Relaxed surfaces of Sr2Ru3O12 (I41/a)

Miller indices refer to the conventional cell with roughly a = 5.4 Å, c = 35.9 Å. A slab's termination, or an adsorbate's site, needn't be the most stable one. Unless it was free, the lattice is the bulk crystal's, which may come from another functional.

A (001) slab (24 O, 6 Ru and 4 Sr atoms, net moment 8 μB), relaxed in r2SCAN with the first 15 atoms held:
34
Lattice="5.4139 0 0 0 5.4139 0 0 0 32.4709" pbc="T T F"
O 3.946 0.743 12.467
O 1.468 4.671 12.467
O 1.496 2.039 13.617
O 3.918 3.375 13.617
Ru 2.707 2.707 14.639
O 3.375 1.496 15.66
O 2.039 3.918 15.66
O 0.743 1.468 16.81
O 4.671 3.946 16.81
Sr 2.707 0 17.616
Ru 0 2.707 17.762
O 4.107 1.946 18.689
O 1.307 3.468 18.689
O 1.307 0.761 19.698
O 4.107 4.653 19.698
O 1.185 0.818 7.669
O 4.229 4.596 7.669
Sr 2.707 2.707 8.644
Ru 0 0 8.672
O 4.586 1.311 9.563
O 0.828 4.103 9.563
O 1.907 1.3 10.584
O 3.507 4.114 10.584
Ru 2.707 0 11.51
Sr 0 2.707 11.66
Ru 0 0 20.625
Sr 2.707 2.707 20.753
O 4.662 1.229 21.592
O 0.752 4.185 21.592
O 2.046 1.24 22.779
O 3.368 4.174 22.779
Ru 2.707 0 23.762
O 3.911 0.655 24.736
O 1.503 4.759 24.736

A (116) slab (96 O, 24 Ru and 16 Sr atoms, net moment 32 μB), relaxed in r2SCAN with the first 56 atoms held:
136
Lattice="7.6564 0 0 0 21.5382 0 0 0 28.4538" pbc="T T F"
O 4.341 10.294 11.85
O 6.129 12.476 11.912
O 6.126 19.591 12.028
O 7.204 2.596 12.394
O 7.144 9.92 12.443
O 7.071 16.949 12.387
Sr 0 0.019 12.576
Ru 5.742 3.586 12.561
Sr 1.914 3.71 12.639
Ru 3.828 7.249 12.608
Sr 1.914 10.789 12.576
Ru 3.828 14.355 12.561
Sr 0 14.479 12.639
Ru 5.742 18.018 12.608
Ru 3.828 0.143 12.654
Ru 5.742 10.913 12.654
O 2.366 1.133 12.821
O 2.499 8.319 12.828
O 2.427 15.347 12.772
O 3.444 5.676 13.187
O 3.442 12.792 13.304
O 3.478 20.129 13.332
O 5.23 14.973 13.365
O 5.29 0.722 13.475
O 5.157 7.909 13.477
O 0.386 12.309 14.069
O 0.384 5.052 14.177
O 0.351 19.582 14.199
O 5.392 3.644 14.254
O 5.358 18.174 14.277
O 5.356 10.917 14.385
O 0.452 0.967 14.979
O 0.585 15.317 14.977
O 2.265 3.097 15.122
O 0.513 8.253 15.088
O 2.3 10.435 15.15
O 2.298 17.55 15.267
O 3.376 0.555 15.632
O 3.243 14.908 15.626
O 3.316 7.879 15.682
Ru 1.914 1.545 15.8
Ru 0 5.208 15.846
Sr 5.742 8.747 15.814
Ru 0 12.314 15.8
Ru 1.914 15.977 15.846
Sr 3.828 19.516 15.814
Sr 5.742 1.669 15.878
Ru 1.914 8.871 15.893
Sr 3.828 12.438 15.878
Ru 0 19.64 15.893
O 6.255 13.306 16.011
O 6.328 6.277 16.066
O 6.195 20.63 16.06
O 7.273 3.635 16.425
O 7.27 10.75 16.542
O 1.401 12.932 16.604
O 0.427 9.431 7.529
O 0.408 2.053 7.66
O 6.484 14.792 7.723
O 0.328 19.954 8.297
O 0.644 5.032 8.525
O 2.397 7.18 8.587
O 0.46 12.289 8.593
O 2.475 0.193 8.705
O 2.053 14.571 8.854
O 0.57 16.931 8.9
O 2.797 18.932 8.897
O 3.562 4.683 9.027
O 3.331 12.074 9.01
Ru 6.781 15.989 8.951
O 5.316 16.903 9.105
Ru 0.041 9.406 9.17
Ru 1.72 20.252 9.199
Ru 0.098 2.286 9.31
Ru 2.089 5.662 9.281
Sr 5.715 12.817 9.388
Ru 1.866 12.924 9.384
Sr 3.901 2.127 9.472
O 6.217 3.217 9.461
Sr 5.934 5.709 9.548
O 7.252 7.769 9.541
O 6.302 10.379 9.493
Sr 2.968 16.632 9.878
O 7.332 0.754 10.041
O 1.553 2.806 10.205
O 1.317 9.934 10.197
O 6.911 14.865 10.326
O 4.104 14.349 10.811
O 4.277 7.09 10.944
O 1.459 20.284 10.907
O 4.197 0.105 10.958
O 1.729 5.685 10.977
O 1.485 12.868 11.119
O 4.266 3.048 11.719
O 4.382 17.388 11.752
O 6.152 5.149 11.909
O 7.247 18.077 16.545
O 1.36 5.838 16.702
O 1.476 20.179 16.735
O 4.258 10.358 17.335
O 1.545 1.583 17.496
O 4.283 2.942 17.547
O 1.465 16.136 17.509
O 4.014 17.541 17.477
O 1.638 8.877 17.643
O 6.488 8.361 18.127
O 4.189 20.421 18.249
O 4.425 13.292 18.257
O 6.067 0.935 18.413
Sr 2.775 6.594 18.576
O 6.147 15.457 18.913
Sr 7.465 17.517 18.906
O 7.097 12.848 18.961
O 7.182 20.01 18.992
Sr 1.841 21.099 18.982
Ru 3.876 10.302 19.069
Sr 0.027 10.41 19.066
Ru 5.644 20.941 19.144
Ru 3.653 17.564 19.172
Ru 4.023 2.974 19.254
O 0.426 6.323 19.349
Ru 5.701 13.82 19.283
O 2.411 11.152 19.444
O 2.181 18.543 19.426
Ru 6.618 7.238 19.503
O 2.945 4.294 19.557
O 5.172 6.296 19.554
O 3.689 8.655 19.599
O 3.267 1.495 19.749
O 5.283 10.938 19.861
O 3.345 16.047 19.867
O 5.098 18.195 19.929
O 5.414 3.272 20.157
O 6.915 8.434 20.73
O 5.334 21.173 20.794
O 5.316 13.795 20.924

A (105) slab (72 O, 18 Ru and 12 Sr atoms, net moment 24 μB), relaxed in r2SCAN with the first 54 atoms held:
102
Lattice="5.4139 0 0 -2.707 22.6978 0 0 0 31.0966" pbc="T T F"
O 3.946 1.171 12.027
O -0.743 6.567 12.046
Ru 0 22.661 12.056
Sr 0 18.631 12.434
O 0.761 21.138 12.552
O -0.743 12.008 12.715
Ru 0 10.505 13.142
O 1.468 0.284 13.22
O 4.107 9.308 13.2
O 3.375 4.183 13.327
O 2.039 12.915 13.423
O -1.468 16.814 13.531
Ru 0 6.593 13.608
O 1.307 7.79 13.55
O 0.743 5.09 14.035
O 1.946 18.658 14.198
Sr 2.707 21.165 14.316
O 0.743 10.53 14.705
O 1.468 15.927 14.724
Ru 2.707 17.135 14.695
O 4.107 6.883 14.771
O -0.761 19.468 14.8
O 3.918 0.435 14.946
Ru 2.707 13.013 15.005
O -1.496 14.232 15.078
Sr 2.707 9.009 15.403
O 3.375 11.47 15.368
O 2.039 2.399 15.729
Sr 2.707 4.861 15.694
O -1.211 22.336 16.019
Ru 2.707 0.857 16.092
O 1.496 13.435 16.151
O 1.307 6.986 16.325
O -1.946 17.099 16.296
O 4.671 3.339 16.392
Ru 0 19.433 16.402
O 1.239 20.64 16.373
Sr 0 15.403 16.78
O 0.761 17.91 16.898
O -0.743 8.78 17.061
O 4.107 6.079 17.546
Ru 0 7.277 17.488
O -1.239 19.754 17.566
O 3.375 0.955 17.673
O 2.039 9.686 17.77
O 1.307 4.562 17.896
O -1.468 13.585 17.877
Ru 0 3.364 17.954
O 0.743 1.862 18.381
O 1.946 15.429 18.544
Sr 2.707 17.936 18.662
Ru 2.707 13.906 19.041
O 0.743 7.302 19.051
O 1.468 12.699 19.07
O -0.631 10.056 7.634
O 1.89 16.428 8.993
O -1.558 19.987 9.125
Ru 0.004 10.103 9.201
O 0.907 11.575 9.474
O 1 8.723 9.56
O 2.035 21.926 9.922
Sr 0.049 1.598 10.285
O 4 10.126 10.305
Ru 2.701 20.358 10.3
O 1.409 19.214 10.361
O 1.98 0.026 10.466
Ru 2.613 16.273 10.509
O 4.185 3.738 10.588
O 3.093 14.609 10.657
O -1.447 17.316 10.698
Sr 2.705 12.199 11.123
O 2.168 5.692 11.256
O 1.671 2.964 11.36
Sr 2.685 8.151 11.391
Ru 2.888 4.169 11.668
O 1.486 16.66 11.754
O -1.935 20.267 11.892
O 1.321 10.226 11.985
O 4.093 3.644 19.111
O -0.772 16.301 19.205
O 1.221 19.908 19.343
Ru 2.526 9.701 19.428
Sr 2.729 5.718 19.706
O 3.743 10.906 19.737
O 3.246 8.177 19.84
Sr 2.709 1.671 19.974
O -1.26 19.251 20.398
O -0.386 21.959 20.439
O 1.229 10.131 20.509
O 3.434 13.843 20.631
Ru 0.094 20.295 20.588
O 1.298 17.354 20.736
O 1.414 3.744 20.792
Sr -0.049 12.271 20.812
Ru 0.006 16.21 20.796
O 0.672 14.642 21.175
O 4.413 5.147 21.537
O 4.507 2.294 21.623
Ru -0.004 3.766 21.895
O -1.149 16.58 21.972
O 0.817 20.139 22.103
O 0.631 3.814 23.462

A (103) slab (72 O, 18 Ru and 12 Sr atoms, net moment 24 μB), relaxed in r2SCAN:
102
Lattice="5.4139 0 0 -2.707 19.9486 0 0 0 29.0473" pbc="T T F"
O 2.694 5.282 7.558
O 0.858 9.566 7.792
O -1.734 16.539 7.876
Sr 2.426 7.655 8.214
O -0.661 11.927 8.226
O 4.796 3.454 8.62
O -0.204 6.827 8.615
O 2.063 18.771 8.625
O -0.58 19.132 8.643
O 2.098 12.786 8.707
Ru 3.291 4.257 8.83
Ru -0.145 10.465 8.897
Ru 2.693 17.245 9.036
O 3.801 9.51 9.206
O 1.345 16.193 9.298
O 2.125 3.117 9.404
O 3.945 1.07 9.945
O -1.503 14.487 9.987
Ru 0.094 19.746 10.069
Ru 2.725 13.267 10.199
O 3.623 5.337 10.252
Ru -0.006 6.632 10.358
O 1.534 7.645 10.435
O 0.719 10.608 10.388
O -1.924 17.365 10.608
O 1.419 0.45 10.973
O 0.766 5.184 11.027
O 3.405 11.895 10.979
Sr 0.233 2.711 11.06
O 1.467 13.917 11.174
O 0.719 18.519 11.191
O 4.365 7.534 11.476
Sr 0.014 15.969 11.486
Sr 2.72 9.535 11.643
Sr 2.717 5.722 12.582
O 4.323 1.21 12.747
O 2.2 3.077 12.728
Sr 2.805 18.885 12.68
O -1.51 14.428 12.901
O 1.968 16.426 13.111
O 1.384 7.875 13.162
O 4.807 4.189 13.305
O -0.774 9.791 13.438
O -0.733 17.346 13.55
Ru 2.922 1.76 13.672
O 1.75 0.499 13.82
O 1.93 10.568 13.826
Ru 2.672 15.037 13.957
Ru 0.002 8.403 14.106
O 4.123 7.208 14.289
O 1.377 13.927 14.259
O 1.291 5.634 14.759
O 1.33 18.864 14.788
Ru -0.002 4.439 14.941
Ru 0.035 17.754 15.09
O 3.484 2.274 15.222
O 3.664 12.343 15.227
Ru 2.492 11.082 15.375
O -1.974 15.445 15.497
O 0.774 3.051 15.61
O 0.607 8.654 15.742
O 4.03 4.968 15.885
O 0.738 16.365 15.936
O -1.197 18.363 16.147
O 3.214 9.766 16.319
O 1.091 11.632 16.3
Sr -0.098 13.906 16.367
Sr 2.696 7.12 16.465
Sr 2.694 3.308 17.404
O 1.049 5.308 17.571
Sr 2.693 16.822 17.561
O 1.988 14.272 17.856
O 1.24 18.874 17.873
O -0.766 7.659 18.02
Sr -0.233 10.131 17.987
O 2.009 0.948 18.068
O -1.419 12.392 18.074
O -0.783 15.426 18.44
O 3.879 5.197 18.612
O 4.695 2.235 18.659
Ru 0.006 6.211 18.69
O 1.791 7.506 18.795
Ru -0.018 19.524 18.848
Ru 2.613 13.045 18.978
O 1.469 11.772 19.103
O -1.204 18.304 19.061
O 3.289 9.725 19.643
O 1.362 16.598 19.749
O 1.613 3.333 19.841
Ru 0.014 15.546 20.011
Ru 0.145 2.378 20.151
Ru 2.122 8.585 20.217
O 3.316 0.056 20.34
O 0.204 6.016 20.432
O 0.618 9.388 20.427
O 3.287 13.659 20.404
O 0.643 14.02 20.422
O 0.661 0.916 20.822
Sr 2.988 5.188 20.833
O -0.973 16.252 21.172
O 4.556 3.276 21.256
O 2.719 7.56 21.489

A (103) slab (120 O, 30 Ru and 20 Sr atoms, net moment 40 μB), relaxed in r2SCAN:
170
Lattice="5.4139 0 0 -2.707 19.9486 0 0 0 38.9373" pbc="T T F"
O 0.851 9.471 7.556
O 3.952 3.311 7.823
O -0.646 11.86 7.888
O -1.812 16.868 7.917
Sr 2.616 7.744 7.976
O 2.139 5.368 8.101
O -0.595 6.561 8.576
O 2.169 13.036 8.582
Ru -0.076 10.472 8.662
O -0.653 19.271 8.83
Ru 2.77 3.924 8.855
O 2.029 19.093 8.879
O 3.899 9.505 9.113
Ru 2.669 17.534 9.143
O 1.419 2.92 9.2
O 1.309 16.481 9.347
O 1.347 7.868 10.04
O -1.411 14.606 9.957
O 3.711 1.387 10.105
O 0.856 10.762 10.09
Ru 2.779 13.417 10.107
Ru -0.007 6.707 10.22
Ru 0.001 19.933 10.249
O 3.542 4.386 10.385
O -1.957 17.481 10.729
O 3.427 11.989 10.811
O 0.756 5.287 10.95
O 1.531 14.058 11.097
O 1.292 0.555 11.161
O 4.119 7.359 11.248
Sr 0.023 2.814 11.338
Sr 2.701 9.587 11.437
O 0.68 18.726 11.359
Sr 0.046 16.11 11.52
Sr 2.696 5.615 12.614
O 1.314 7.804 12.817
Sr 2.795 18.955 12.848
O 4.223 1.24 12.94
O 2.102 3.095 12.88
O -1.475 14.543 12.875
O -0.729 9.705 13.099
O 1.965 16.501 13.226
O 4.746 4.26 13.447
O 2.04 10.755 13.592
O -0.743 17.343 13.665
Ru 2.842 1.822 13.877
Ru -0.009 8.327 13.865
Ru 2.736 15.1 13.988
O 1.673 0.568 14.081
O 4.078 7.189 14.149
O 1.466 13.944 14.224
O 1.256 5.769 14.797
O -1.474 12.351 14.94
O 1.282 18.894 14.902
Ru -0.024 4.555 15.077
Ru 2.717 11.156 15.124
Ru 0.042 17.73 15.206
O 3.482 2.402 15.376
O 0.712 8.694 15.393
O -1.942 15.362 15.577
O 0.809 3.201 15.761
O 3.364 9.712 15.797
O 0.774 16.34 16.027
O 4.112 5.129 16.164
O 1.515 11.811 16.165
O -1.226 18.295 16.243
Sr 2.682 7.306 16.364
Sr 0.021 13.86 16.37
Sr 2.698 3.35 17.558
O 1.297 5.533 17.731
Sr 2.73 16.743 17.69
O -1.456 12.32 17.812
O 1.226 18.806 17.865
O -0.762 7.44 18.065
O 1.954 14.269 18.077
O 2.057 0.95 18.162
O 2.016 8.447 18.546
O -0.752 15.193 18.494
O 4.684 2.014 18.605
Ru -0.005 6.072 18.805
Ru 2.707 12.876 18.87
Ru 0.012 19.482 18.877
O 4.103 4.913 19.113
O 1.464 11.706 19.149
O -1.199 18.283 19.097
O 1.311 3.521 19.824
O 3.906 10.1 19.84
O 1.243 16.677 19.788
Ru 0.005 2.362 20.132
Ru 2.695 8.901 20.06
Ru 0 15.507 20.067
O 0.73 6.421 20.332
O 3.459 13.19 20.443
O 0.691 19.936 20.391
O 3.357 7.484 20.775
O 0.762 0.994 20.872
O 0.753 14.114 20.86
O 1.481 9.577 21.073
O -1.251 16.063 21.126
O 4.117 2.901 21.206
Sr -0.023 11.64 21.247
Sr 2.716 5.085 21.38
Sr 2.732 1.129 22.573
Sr 2.686 14.523 22.567
O 3.933 10.088 22.694
O 1.302 3.306 22.774
O 1.192 16.573 22.772
O 1.933 12.043 22.91
O -0.657 18.672 23.14
O 4.604 5.234 23.176
O -0.765 13.021 23.36
O 1.995 19.689 23.544
O 1.932 6.032 23.562
Ru 2.665 10.653 23.732
Ru -0.01 17.227 23.813
Ru 0.024 3.88 23.86
O 1.425 9.489 24.035
O -1.233 16.033 23.998
O 4.157 2.666 24.14
O 1.241 14.439 24.713
O 1.336 1.245 24.788
O 3.741 7.866 24.856
Ru -0.029 13.283 24.949
Ru 0.009 0.107 25.072
Ru 2.572 6.613 25.06
O 3.45 11.04 25.272
O 0.667 17.629 25.345
O 0.668 4.174 25.49
O 0.742 11.882 25.711
O -1.978 18.678 25.839
O 1.191 7.195 25.997
O 4.1 0.63 26.12
O 3.312 5.34 26.057
Sr -0.088 9.429 26.089
O -1.232 13.841 26.062
Sr 2.718 2.82 26.324
Sr 2.661 12.273 27.418
Sr 0.006 18.796 27.5
Sr -0.023 5.621 27.6
O 2.027 9.657 27.578
O 1.295 1.075 27.689
O 4.122 7.88 27.777
O 1.176 14.326 27.84
O 4.658 3.148 27.987
O -0.72 16.394 28.127
O -0.75 10.902 28.209
O 1.872 4.049 28.552
Ru 0.007 1.727 28.717
Ru 2.706 8.45 28.688
O 1.703 7.047 28.832
Ru -0.072 14.966 28.831
O 1.851 17.621 28.847
O 4.067 0.567 28.897
O -1.296 13.777 28.98
O 1.398 11.902 29.59
O 3.995 5.515 29.738
Ru 0.038 10.849 29.795
O -1.192 18.878 29.824
Ru 2.644 4.51 30.082
O 3.36 9.112 30.107
O 0.678 9.29 30.058
Ru 2.783 17.911 30.276
O 0.595 1.873 30.361
O 0.538 15.347 30.355
O 3.275 3.067 30.837
Sr 2.798 0.69 30.961
O -0.895 11.516 31.02
O -2.061 16.523 31.049
O 1.462 5.124 31.114
O 1.856 18.912 31.381

A (118) slab (96 O, 24 Ru and 16 Sr atoms, net moment 32 μB), relaxed in r2SCAN with the first 58 atoms held:
136
Lattice="7.6564 0 0 3.8282 23.8009 0 0 0 29.0581" pbc="T T F"
Ru 5.742 1.16 11.969
Ru 3.828 4.583 12.346
Sr 7.656 4.695 12.44
O 8.985 21.873 12.376
O 7.071 7.177 12.527
O 6.126 9.843 12.531
O 9.22 17.542 12.566
O 2.427 5.537 12.69
O 4.212 18.948 12.681
O 3.442 2.933 12.869
Ru 5.742 8.206 12.89
O 4.281 14.791 12.919
O 5.23 5.086 13.227
Sr 7.656 11.717 13.341
Ru 3.828 11.829 13.435
O 6.093 16.882 13.351
O 7.204 14.294 13.511
O 0.386 2.351 13.561
O 5.356 0.929 13.685
O 2.366 12.787 13.735
Ru 5.742 15.252 13.811
O 3.478 10.198 13.895
Sr 9.571 15.364 13.906
O 4.341 21.995 14.019
O 5.29 12.29 14.327
O 2.3 0.347 14.377
Ru 3.828 18.875 14.356
O 5.358 8.133 14.565
O 7.144 21.544 14.556
O 8.007 9.539 14.68
O 3.444 17.238 14.716
O 10.156 19.904 14.719
Sr 9.571 22.386 14.806
O 8.242 5.208 14.87
Ru 5.742 22.498 14.9
Ru 7.656 2.12 15.277
O 5.157 19.41 15.307
Sr 3.828 2.232 15.371
O 3.243 4.714 15.458
O 2.298 7.38 15.461
O 5.392 15.079 15.497
O 6.255 3.074 15.621
O 8.04 16.485 15.612
O 7.27 0.47 15.8
Ru 1.914 5.743 15.821
O 8.109 12.328 15.85
O 1.401 2.623 16.158
Sr 3.828 9.254 16.271
O 9.921 14.419 16.282
Ru 7.656 9.366 16.366
O 3.376 11.831 16.441
O 8.043 23.689 16.492
O 5.356 22.267 16.616
O 6.195 10.324 16.666
Ru 9.571 12.789 16.742
O 7.306 7.736 16.826
Sr 5.742 12.901 16.836
O 8.169 19.532 16.95
O 6.988 6.092 7.344
O 7.654 2.941 8.305
O 2.902 2.77 8.48
O 1.688 5.314 8.789
O 8.061 14.38 8.758
O 8.031 10.666 8.869
Ru 1.45 3.585 9.027
Ru 6.925 6.587 8.96
O 5.362 7.343 9.123
Sr 5.273 3.098 9.285
O 2.833 9.554 9.366
O 2.506 12.368 9.504
O 8.121 7.648 9.614
O 8.25 21.738 9.664
Ru 1.76 10.836 9.815
O 6.789 5.151 9.989
Sr 3.012 7.12 9.974
O 8.257 17.235 10.011
Ru 7.72 14.398 10.42
O 9.983 19.358 10.438
O 3.497 16.821 10.547
O 4.012 4.808 10.586
Sr 3.867 14.219 10.561
O 6.182 15.309 10.671
O 4.409 0.974 10.809
O 1.353 3.242 10.777
O 7.291 12.785 10.94
Ru 9.67 17.754 10.902
Sr 5.889 17.772 11.1
O 7.174 19.841 11.348
Ru 7.735 21.481 11.252
O 7.184 0.348 11.441
O 9.18 14.784 11.376
O 9.128 10.694 11.509
O 6.055 2.891 11.579
O 6.381 22.484 11.648
O 4.191 12.015 11.747
Sr 1.936 1.086 11.923
O 4.397 7.709 11.927
O 9.133 9.813 17.263
Ru 7.706 16.392 17.299
O 10.047 21.701 17.293
O 1.465 5.674 17.49
O 3.39 19.186 17.569
Sr 5.837 19.852 17.564
O 4.02 7.08 17.658
O 7.285 14.764 17.669
O 6.385 17.411 17.746
O 4.388 2.76 17.84
Ru 9.572 20.068 17.849
O 9.039 16.891 18.211
Ru 7.642 23.355 18.197
Sr 11.446 23.676 18.151
O 9.211 12.597 18.435
O 7.04 2.226 18.523
O 7.305 21.672 18.539
O 4.191 13.92 18.63
O 2.378 0.414 18.682
O 6.102 4.818 18.827
O 4.194 9.868 18.81
Ru 5.633 3.148 18.959
O 5.213 0.053 19.108
Sr 7.445 6.844 19.082
O 6.116 11.868 19.231
Ru 3.637 6.846 19.333
O 7.163 9.313 19.505
O 9.328 20.022 19.529
Sr 1.831 10.371 19.615
O 2.168 7.795 19.71
O 3.314 5.246 19.8
Ru 5.652 10.268 19.757
O 5.066 7.365 20.192
Ru 3.684 13.838 20.268
O 10.045 14.88 20.539
O 5.243 2.874 20.577
O 3.204 12.231 20.682
O 4.978 14.301 21.245
O 5.314 10.28 21.42
